Relaxed crystal structures

K4PbO4 (P-1), relaxed in r2SCAN:
{"group": "P-1", "cell": {"a": 6.578, "b": 6.586, "c": 9.996, "alpha": 85.81, "beta": 69.82, "gamma": 67.55}, "sites": [["K", "2i", 0.2189, 0.2557, 0.0222], ["K", "2i", 0.2362, 0.7549, 0.1751], ["K", "2i", 0.0485, 0.2274, 0.4378], ["K", "2i", 0.567, 0.7282, 0.3893], ["Pb", "2i", 0.6021, 0.2178, 0.2448], ["O", "2i", 0.7662, 0.3668, 0.0761], ["O", "2i", 0.8073, 1.0226, 0.3613], ["O", "2i", 0.3195, 0.4747, 0.3821], ["O", "2i", 0.4477, 0.0234, 0.1942]]}

K4PbO4 (P-421c), relaxed in r2SCAN:
{"group": "P-42_1c", "cell": {"a": 7.396, "c": 6.479}, "sites": [["K", "8e", 0.2992, 0.0793, 0.4576], ["Pb", "2a", 0, 0, 0], ["O", "8e", 0.0838, 0.2228, 0.1743]]}

K4PbO4 (I-42m), relaxed in r2SCAN:
{"group": "I-42m", "cell": {"a": 7.452, "c": 6.523}, "sites": [["K", "8f", 0.2988, 0, 0], ["Pb", "2b", 0, 0, 0.5], ["O", "8i", 0.1641, 0.1641, 0.32]]}

K4PbO3 (P-1), relaxed in r2SCAN:
{"group": "P-1", "cell": {"a": 6.715, "b": 6.853, "c": 9.807, "alpha": 88.89, "beta": 68.1, "gamma": 62.52}, "sites": [["K", "2i", 0.2524, 0.3106, 0.0217], ["K", "2i", 0.1517, 0.9041, 0.1033], ["K", "2i", 0.048, 0.1973, 0.4234], ["K", "2i", 0.627, 0.7681, 0.3371], ["Pb", "2i", 0.5431, 0.2964, 0.2987], ["O", "2i", 0.8209, 0.3395, 0.1226], ["O", "2i", 0.7852, 0.0372, 0.3856], ["O", "2i", 0.4948, 0.0712, 0.1761]]}

K4PbO3 (P21), relaxed in r2SCAN:
{"group": "P2_1", "cell": {"a": 7.194, "b": 7.835, "c": 6.19, "beta": 80.32}, "sites": [["K", "2a", -0.0091, 0.0793, 0.2644], ["K", "2a", 0.4066, 0.905, 0.2235], ["K", "2a", 0.7671, 0.6849, 0.3228], ["K", "2a", 0.6222, 0.2711, 0.283], ["Pb", "2a", 0.7881, -0.0288, 0.7766], ["O", "2a", 0.6822, 0.7228, 0.9054], ["O", "2a", 1.0587, 0.8908, 0.5878], ["O", "2a", 0.6253, -0.0142, 0.5078]]}

K4PbO3 (Cc), no spin, relaxed in r2SCAN:
{"group": "Cc", "cell": {"a": 11.272, "b": 10.291, "c": 6.336, "beta": 90.15}, "sites": [["K", "4a", 0.11, 0.8897, 0.4576], ["K", "4a", 0.8271, 0.5799, 0.3979], ["K", "4a", 0.0599, 0.6015, 0.6654], ["K", "4a", 0.739, 0.8306, 0.6055], ["Pb", "4a", -0.0555, 0.7979, 0.0367], ["O", "4a", 0.0296, 0.6613, 0.2576], ["O", "4a", 0.1075, 0.8318, 0.8628], ["O", "4a", 0.8541, 0.6626, 0.8262]]}

K4PbO3 (P21), relaxed in r2SCAN:
{"group": "P2_1", "cell": {"a": 7.407, "b": 7.236, "c": 6.6, "beta": 76.01}, "sites": [["K", "2a", 0.0026, 0.0793, 0.1611], ["K", "2a", 0.3982, 0.9101, 0.2384], ["K", "2a", 0.748, 0.7309, 0.298], ["K", "2a", 0.6001, 0.3002, 0.233], ["Pb", "2a", 0.8384, -0.006, 0.6966], ["O", "2a", 0.6909, 0.7953, 0.9275], ["O", "2a", 0.8601, 0.2376, 0.882], ["O", "2a", 0.6132, 0.0624, 0.539]]}

K4PbO3 (Cc), relaxed in PBEsol:
{"group": "Cc", "cell": {"a": 10.556, "b": 10.36, "c": 6.466, "beta": 81.35}, "sites": [["K", "4a", 0.11, 0.9048, 0.4576], ["K", "4a", 0.9274, 0.5283, 0.5992], ["K", "4a", 0.2172, 0.6225, 0.581], ["K", "4a", 0.8261, 0.8404, 0.5952], ["Pb", "4a", 0.0214, 0.7746, 0.0232], ["O", "4a", 0.0691, 0.645, 0.2713], ["O", "4a", 0.9308, 0.9294, 0.2153], ["O", "4a", 0.8529, 0.681, 0.9278]]}

K4PbO3 (P21), relaxed in PBEsol:
{"group": "P2_1", "cell": {"a": 7.287, "b": 8.027, "c": 6.37, "beta": 89.81}, "sites": [["K", "2a", 0.9993, 0.0793, 0.2658], ["K", "2a", 0.455, 0.9364, 0.1189], ["K", "2a", 0.8111, 0.6917, 0.283], ["K", "2a", 0.6073, 0.2677, 0.386], ["Pb", "2a", 0.7935, 0.963, 0.7408], ["O", "2a", 0.6917, 0.732, 0.8823], ["O", "2a", 0.0554, 0.8855, 0.6119], ["O", "2a", 0.6488, 0.9503, 0.444]]}

K4PbO3 (P-1), relaxed in PBEsol:
{"group": "P-1", "cell": {"a": 6.687, "b": 6.811, "c": 9.763, "alpha": 89.39, "beta": 68.15, "gamma": 63.03}, "sites": [["K", "2i", 0.252, 0.3113, 0.0224], ["K", "2i", 0.1513, 0.9062, 0.1046], ["K", "2i", 0.0444, 0.201, 0.4271], ["K", "2i", 0.6224, 0.7711, 0.3379], ["Pb", "2i", 0.5462, 0.2945, 0.2986], ["O", "2i", 0.8231, 0.3378, 0.1194], ["O", "2i", 0.7886, 0.034, 0.3849], ["O", "2i", 0.4853, 0.0717, 0.1792]]}

K4PbO3 (P-1), relaxed in PBEsol:
{"group": "P-1", "cell": {"a": 7.005, "b": 6.801, "c": 9.834, "alpha": 80.96, "beta": 65.79, "gamma": 60.37}, "sites": [["K", "2i", 0.1507, 0.2592, 0.0733], ["K", "2i", 0.2517, 0.6926, 0.1581], ["K", "2i", 0.0664, 0.2181, 0.4769], ["K", "2i", 0.5738, 0.6431, 0.3697], ["Pb", "2i", 0.6582, 0.1872, 0.2202], ["O", "2i", 0.721, 0.4566, 0.0881], ["O", "2i", 0.9089, 0.1073, 0.3202], ["O", "2i", 0.3322, 0.4257, 0.3881]]}
